Relaxed point defects in HgCa3Mo4O16 (P-4)

Each is one defect in a periodic cell, named by the atoms that it adds and removes. Nearby atoms may have rearranged, and its site needn't be the most stable one. Unless it was free, the lattice is the bulk crystal's, which may come from another functional.

One interstitial H atom (Ca24HHg8Mo32O128, charge +1), loosely relaxed in r2SCAN+rVV10:
193
Lattice="-10.4126 -10.4126 0 10.4126 -10.4126 0 0 -10.4126 11.2983" pbc="T T T"
Mo 0.005 -20.813 0.007
Ca -2.606 -18.217 0
Mo 5.209 -15.62 0.009
Ca -7.807 -13.014 0.004
Ca -2.607 -13.023 0.005
Ca 2.612 -13.031 0.029
Ca 7.817 -13.016 0.014
Mo -5.202 -10.418 -0.001
Mo -0.01 -10.417 0.031
Mo 5.218 -10.411 0.034
Ca -2.598 -7.804 0.004
Ca 2.596 -7.804 0.027
Mo 0.003 -5.201 0.014
O -0.798 -19.552 0.965
O -4.418 -16.889 0.953
O 0.799 -16.861 0.961
O -6.01 -14.383 0.956
O -0.797 -14.355 0.966
O 4.415 -14.367 0.989
O -4.401 -11.677 0.961
O 0.804 -11.668 0.987
O 6.026 -11.661 0.997
O -9.6 -11.648 0.982
O -6.01 -9.166 0.97
O -0.808 -9.155 0.991
O 4.413 -9.157 0.994
O -4.408 -6.47 0.969
O 0.798 -6.459 0.983
O -0.788 -3.938 0.978
O 1.808 -19.531 1.848
O -7.004 -11.69 1.84
O -1.787 -11.664 1.848
O -1.809 -16.872 1.854
O 3.4 -16.884 1.875
O -3.406 -14.363 1.855
O 7.022 -14.365 1.875
O 1.809 -14.343 1.855
O 3.409 -11.671 1.882
O 8.62 -11.66 1.871
O -3.401 -9.152 1.856
O 1.806 -9.154 1.875
O 7.021 -9.151 1.869
O -1.806 -6.456 1.875
O 3.399 -6.47 1.861
O 1.813 -3.936 1.873
Ca 0.016 -23.408 2.832
Mo -2.591 -20.817 2.835
Ca -5.204 -18.218 2.841
Ca -0.005 -18.2 2.805
Mo -7.802 -15.616 2.825
Mo -2.605 -15.615 2.821
Mo 2.604 -15.606 2.815
Mo 7.815 -15.616 2.849
Ca -5.202 -13.027 2.809
Ca 0.009 -13.012 2.833
Ca 5.214 -13.017 2.842
Mo -7.792 -10.399 2.774
Mo -2.587 -10.407 2.811
Mo 2.608 -10.41 2.84
Ca -5.203 -7.815 2.814
Ca 0.004 -7.799 2.842
O 1.368 -21.56 3.785
O -1.325 -20.003 3.794
O 3.873 -20.034 3.754
O -3.857 -16.425 3.785
O 1.344 -16.402 3.776
O 6.549 -16.432 3.804
O -6.545 -14.813 3.788
O -1.35 -14.798 3.783
O 3.864 -14.833 3.804
O 9.076 -14.8 3.804
O -3.839 -11.236 3.768
O 1.353 -11.217 3.805
O 6.573 -11.217 3.804
O -1.347 -9.599 3.792
O 3.864 -9.602 3.806
O 1.346 -5.983 3.803
O -1.332 -22.632 4.675
O -3.833 -19.009 4.674
O 1.381 -18.904 4.701
O 3.835 -17.472 4.718
O -6.561 -17.423 4.676
O -1.341 -17.42 4.671
O -3.849 -13.808 4.669
O 1.37 -13.801 4.675
O 6.574 -13.807 4.667
O -9.042 -13.727 4.701
O -6.524 -12.248 4.668
O -1.343 -12.227 4.674
O 3.868 -12.235 4.687
O -3.865 -8.603 4.666
O 1.352 -8.586 4.679
O -1.364 -7.005 4.678
Hg -0.029 -15.577 5.638
Mo -2.593 -13.024 5.65
Hg -5.092 -10.458 5.617
Hg 0.014 -26.016 5.662
Mo -2.588 -23.431 5.65
Mo 2.63 -23.38 5.674
Hg -5.202 -20.819 5.66
Hg -0.051 -20.829 5.657
Mo -7.811 -18.211 5.663
Mo -2.586 -18.216 5.658
Mo 2.586 -18.173 5.715
Mo 7.792 -18.208 5.65
Hg -5.204 -15.617 5.657
Hg 5.218 -15.601 5.666
Mo 2.619 -13.024 5.67
Hg 0.004 -10.41 5.659
H 2.747 -20.581 6.3
O 3.316 -19.773 6.534
O -1.796 -24.673 6.646
O -3.373 -22.189 6.642
O 1.899 -21.977 6.573
O -7.02 -19.463 6.645
O -1.783 -19.463 6.65
O -8.607 -16.953 6.643
O -3.381 -16.968 6.637
O 6.959 -16.986 6.648
O 1.791 -16.885 6.605
O -1.807 -14.272 6.64
O 3.412 -14.293 6.647
O -7.026 -14.239 6.647
O -3.381 -11.776 6.646
O 1.827 -11.772 6.646
O -1.851 -9.049 6.638
O 4.243 -17.223 7.423
O 0.84 -24.602 7.497
O 4.392 -22.193 7.528
O -4.39 -19.476 7.512
O 0.88 -19.416 7.485
O -6.013 -16.958 7.518
O -0.794 -16.955 7.53
O 9.588 -16.961 7.507
O -4.396 -14.28 7.527
O 0.816 -14.265 7.524
O 6.012 -14.302 7.523
O -0.801 -11.754 7.522
O 4.408 -11.773 7.518
O 0.797 -9.059 7.512
O -0.777 -22.148 7.556
O 5.966 -19.554 7.563
Ca 2.604 -26.023 8.479
Mo -0.004 -23.42 8.518
Mo 5.212 -23.437 8.496
Ca -7.806 -20.821 8.478
Ca -2.607 -20.821 8.484
Mo 5.183 -18.288 8.512
Mo -5.203 -18.219 8.477
Mo 0.011 -18.215 8.482
Mo 10.404 -18.213 8.475
Ca -2.599 -15.616 8.487
Ca 2.601 -15.606 8.493
Ca 7.806 -15.627 8.472
Mo 0.007 -13.009 8.489
Mo 5.212 -13.03 8.482
Ca -2.592 -10.425 8.493
Ca 2.593 -20.874 8.644
O 1.249 -27.828 9.44
O -1.27 -24.242 9.45
O -3.94 -22.644 9.438
O -6.457 -19.016 9.446
O -1.239 -19.031 9.441
O 9.147 -19.014 9.439
O -3.946 -17.425 9.444
O 1.268 -17.417 9.445
O 6.431 -17.411 9.416
O 3.951 -24.232 9.46
O 1.26 -22.63 9.486
O 6.467 -22.628 9.457
O 3.936 -19.084 9.493
O -1.251 -13.81 9.453
O 3.955 -13.822 9.454
O 1.263 -12.213 9.455
O -1.269 -26.831 10.334
O -3.945 -25.244 10.335
O 1.245 -25.224 10.318
O -6.455 -21.627 10.326
O -1.256 -21.63 10.349
O -9.155 -20.019 10.331
O -3.942 -20.031 10.337
O 6.461 -20.016 10.349
O -6.468 -16.411 10.344
O -1.251 -16.418 10.344
O 3.955 -16.445 10.295
O -3.945 -14.819 10.345
O 1.266 -14.823 10.347
O -1.253 -11.207 10.347
O 3.961 -21.654 10.388
O 1.245 -20.016 10.367
Ca 2.604 -28.625 11.295
Mo -0.008 -26.025 11.291
Mo 5.2 -15.634 11.281

One interstitial H atom (Ca12HHg4Mo16O64, charge +1), loosely relaxed in HSE06:
97
Lattice="10.4126 0 0 0 10.4126 0 0 0 11.2983" pbc="T T T"
Mo 10.404 0.008 0.025
Ca 2.591 2.621 0.008
Ca 2.613 7.795 0.021
Ca 7.811 7.796 0.004
Mo 5.217 10.403 0.021
O 5.971 3.926 0.918
O 0.78 3.987 0.945
O 4.419 6.418 0.949
O 9.637 6.473 0.94
O 4.415 1.226 0.978
O 9.609 1.265 0.962
O 0.806 9.198 0.987
O 6.021 9.158 0.964
O 1.82 1.3 1.859
O 7.031 1.253 1.868
O 3.375 3.938 1.872
O 8.578 3.971 1.877
O 7.027 6.444 1.869
O 1.835 6.499 1.863
O 3.398 9.142 1.862
O 8.623 9.177 1.862
Mo 2.624 0.025 2.773
Mo 7.838 0.013 2.813
Ca 5.21 2.601 2.811
Ca 10.407 2.642 2.801
Mo 2.611 5.228 2.795
Mo 7.808 5.214 2.843
Ca 0.029 7.834 2.824
Ca 5.215 7.797 2.805
O 3.869 0.784 3.746
O 9.083 0.811 3.777
O 6.549 4.411 3.785
O 1.342 4.495 3.76
O 3.868 5.97 3.774
O 9.068 6.028 3.778
O 6.604 9.606 3.769
O 1.38 9.719 3.781
O 6.566 1.82 4.672
O 1.391 1.984 4.711
O 3.818 3.351 4.733
O 9.046 3.406 4.676
O 6.592 7.03 4.654
O 1.397 7.14 4.717
O 3.899 8.55 4.691
O 9.098 8.592 4.687
Mo 7.803 2.618 5.638
Hg 10.394 5.262 5.631
Mo 7.839 7.795 5.626
Hg 5.33 10.372 5.61
Mo 2.585 2.671 5.725
Hg 5.221 5.24 5.651
Mo 2.647 7.864 5.691
Hg 10.357 10.405 5.657
H 2.744 0.263 6.29
O 3.302 1.064 6.527
O 8.573 1.373 6.618
O 6.982 3.829 6.617
O 1.8 3.964 6.588
O 3.388 6.575 6.637
O 8.604 6.557 6.613
O 7.067 9.024 6.619
O 1.929 9.267 6.565
O 4.261 3.597 7.417
O 0.846 1.43 7.466
O 9.612 3.872 7.521
O 5.99 6.506 7.526
O 0.835 6.659 7.501
O 4.42 9.017 7.528
O 5.955 1.263 7.561
O 9.658 9.087 7.571
Mo 5.178 2.526 8.491
Mo 10.406 2.619 8.464
Ca 2.599 5.23 8.486
Ca 7.804 5.196 8.465
Mo 0.005 7.823 8.522
Mo 5.214 7.776 8.482
Ca 7.815 10.395 8.491
Ca 2.595 10.365 8.645
O 9.166 1.806 9.404
O 1.242 3.403 9.415
O 6.418 3.393 9.38
O 3.962 7.009 9.447
O 9.156 7.003 9.428
O 6.47 8.568 9.419
O 3.943 1.754 9.474
O 1.26 8.601 9.484
O 3.954 4.399 10.292
O 9.145 4.412 10.342
O 1.237 6.002 10.311
O 6.46 5.977 10.339
O 1.229 0.807 10.359
O 6.452 0.789 10.351
O 3.977 9.588 10.376
O 9.17 9.613 10.364
Ca 7.805 2.609 11.286
Mo 5.198 5.183 11.267
Mo 10.4 5.22 11.275

One interstitial H atom (Ca12HHg4Mo16O64, atomic moments summing to 0.8 μB), loosely relaxed in HSE06:
97
Lattice="10.4126 0 0 0 10.4126 0 0 0 11.2983" pbc="T T T"
Mo 10.408 0.008 0.019
Ca 2.593 2.619 0.009
Ca 2.614 7.798 0.016
Ca 7.815 7.797 0.002
Mo 5.216 10.406 0.019
O 5.982 3.933 0.918
O 0.789 3.985 0.949
O 4.425 6.423 0.942
O 9.64 6.475 0.947
O 4.411 1.23 0.973
O 9.612 1.264 0.955
O 0.803 9.193 0.981
O 6.022 9.159 0.958
O 1.809 1.293 1.839
O 7.014 1.253 1.843
O 3.398 3.941 1.841
O 1.822 6.491 1.842
O 3.418 9.146 1.839
O 8.62 9.173 1.847
O 8.601 3.971 1.858
O 7.034 6.449 1.858
Mo 2.628 0.022 2.752
Mo 7.822 0.011 2.79
Ca 0.007 2.628 2.823
Ca 5.202 2.611 2.828
Mo 2.614 5.22 2.768
Mo 7.824 5.214 2.825
Ca 0.027 7.833 2.836
Ca 5.22 7.792 2.816
O 3.859 0.802 3.721
O 9.06 0.822 3.737
O 6.569 4.399 3.749
O 1.365 4.452 3.731
O 3.865 5.987 3.728
O 6.587 9.605 3.746
O 1.395 9.684 3.741
O 9.083 6.024 3.764
O 6.606 7.02 4.65
O 6.566 1.817 4.671
O 1.345 1.915 4.737
O 3.824 3.4 4.732
O 9.044 3.406 4.675
O 1.399 7.106 4.702
O 3.898 8.559 4.687
O 9.084 8.604 4.679
Hg 10.392 0.043 5.644
Mo 7.806 2.615 5.643
Hg 10.41 5.246 5.635
Mo 7.84 7.797 5.63
Hg 5.324 10.375 5.609
Mo 2.566 2.684 5.719
Hg 5.189 5.195 5.653
Mo 2.642 7.852 5.681
H 2.765 0.285 6.236
O 3.32 1.071 6.502
O 8.577 1.377 6.632
O 6.992 3.82 6.633
O 1.753 3.963 6.614
O 8.614 6.563 6.619
O 7.056 9.025 6.623
O 1.919 9.223 6.579
O 3.386 6.585 6.654
O 0.869 1.424 7.54
O 4.246 3.609 7.463
O 5.992 6.51 7.537
O 0.834 6.661 7.532
O 5.952 1.283 7.585
O 9.603 3.859 7.558
O 4.421 9.025 7.554
O 9.654 9.091 7.579
Mo 5.177 2.539 8.519
Mo 0.003 2.622 8.502
Ca 2.595 5.227 8.479
Ca 7.811 5.2 8.458
Mo 0.002 7.834 8.533
Mo 5.218 7.776 8.491
Ca 7.816 10.398 8.481
Ca 2.596 10.365 8.623
O 9.172 1.799 9.434
O 6.424 3.403 9.406
O 9.154 7.007 9.441
O 6.476 8.572 9.427
O 3.945 1.746 9.494
O 1.24 3.424 9.46
O 3.968 7.003 9.462
O 1.258 8.615 9.498
O 6.45 0.793 10.347
O 3.96 4.394 10.295
O 1.24 6.007 10.322
O 6.466 5.979 10.336
O 1.24 0.807 10.365
O 9.144 4.421 10.354
O 3.975 9.591 10.375
O 9.171 9.614 10.359
Ca 7.808 2.611 11.293
Mo 5.204 5.186 11.266
Mo 10.406 5.22 11.286

One interstitial H atom (Ca12HHg4Mo16O64, charge -1), loosely relaxed in HSE06:
97
Lattice="10.4126 0 0 0 10.4126 0 0 0 11.2983" pbc="T T T"
Mo 10.401 0.009 0.014
Ca 7.782 2.627 0.006
Ca 2.597 7.806 0.016
Ca 7.809 7.834 0.005
O 4.391 1.256 0.935
O 9.578 1.262 0.94
O 0.775 3.964 0.938
O 9.601 6.455 0.948
O 0.809 9.167 0.937
O 5.987 4.007 0.968
O 4.392 6.426 0.973
O 5.999 9.186 0.953
O 1.731 1.251 1.761
O 6.993 1.297 1.815
O 3.372 3.914 1.82
O 8.599 3.975 1.847
O 1.782 6.453 1.837
O 7 6.516 1.849
O 3.399 9.15 1.815
O 8.665 9.179 1.773
Mo 7.859 0.037 2.711
Mo 2.543 10.41 2.717
Ca 0.005 2.607 2.81
Ca 5.165 2.625 2.798
Mo 2.593 5.186 2.759
Mo 7.792 5.243 2.772
Ca 5.202 7.841 2.842
Ca 10.395 7.819 2.819
O 3.739 0.836 3.638
O 6.665 9.631 3.648
O 9.081 0.827 3.71
O 1.372 4.39 3.732
O 6.567 4.452 3.738
O 3.842 5.952 3.708
O 9.022 6.031 3.739
O 1.312 9.62 3.701
O 6.668 1.971 4.607
O 3.694 8.449 4.603
O 1.32 1.83 4.688
O 3.868 3.375 4.712
O 9.141 3.448 4.73
O 1.258 6.989 4.69
O 6.525 7.054 4.723
O 9.069 8.597 4.699
H 6.143 1.18 5.017
Hg 0.006 10.399 5.596
Mo 2.558 2.642 5.654
Mo 7.912 2.725 5.74
Hg 0.015 5.242 5.66
Hg 5.176 5.224 5.654
Mo 2.521 7.75 5.669
Mo 7.838 7.78 5.668
Hg 5.046 10.212 5.772
O 8.576 1.359 6.601
O 1.762 3.903 6.61
O 7.039 3.944 6.641
O 3.35 6.503 6.609
O 8.623 6.511 6.622
O 1.808 9.076 6.601
O 3.247 1.475 6.728
O 7.129 8.936 6.742
O 9.526 3.781 7.488
O 0.714 1.333 7.576
O 6.064 1.503 7.623
O 4.403 3.893 7.578
O 5.981 6.532 7.608
O 0.822 6.602 7.55
O 9.651 9.077 7.576
O 4.323 8.92 7.673
Ca 2.585 0.004 8.483
Ca 7.778 0.001 8.479
Mo 10.365 2.595 8.502
Ca 2.59 5.196 8.474
Ca 7.803 5.243 8.503
Mo 0.013 7.83 8.519
Mo 5.19 2.664 8.564
Mo 5.203 7.746 8.608
O 1.211 3.411 9.423
O 3.94 1.796 9.467
O 9.104 1.822 9.451
O 6.433 3.482 9.526
O 9.167 7.028 9.457
O 1.275 8.61 9.465
O 6.453 8.621 9.5
O 3.953 6.929 9.555
O 1.202 0.809 10.324
O 6.439 0.809 10.342
O 9.158 4.422 10.326
O 1.233 6.001 10.339
O 9.181 9.631 10.329
O 3.934 4.384 10.355
O 6.443 6.046 10.358
O 3.948 9.61 10.351
Mo 5.195 0.007 11.292
Ca 2.579 2.595 11.275
Mo 5.184 5.217 11.28
Mo 10.397 5.215 11.29
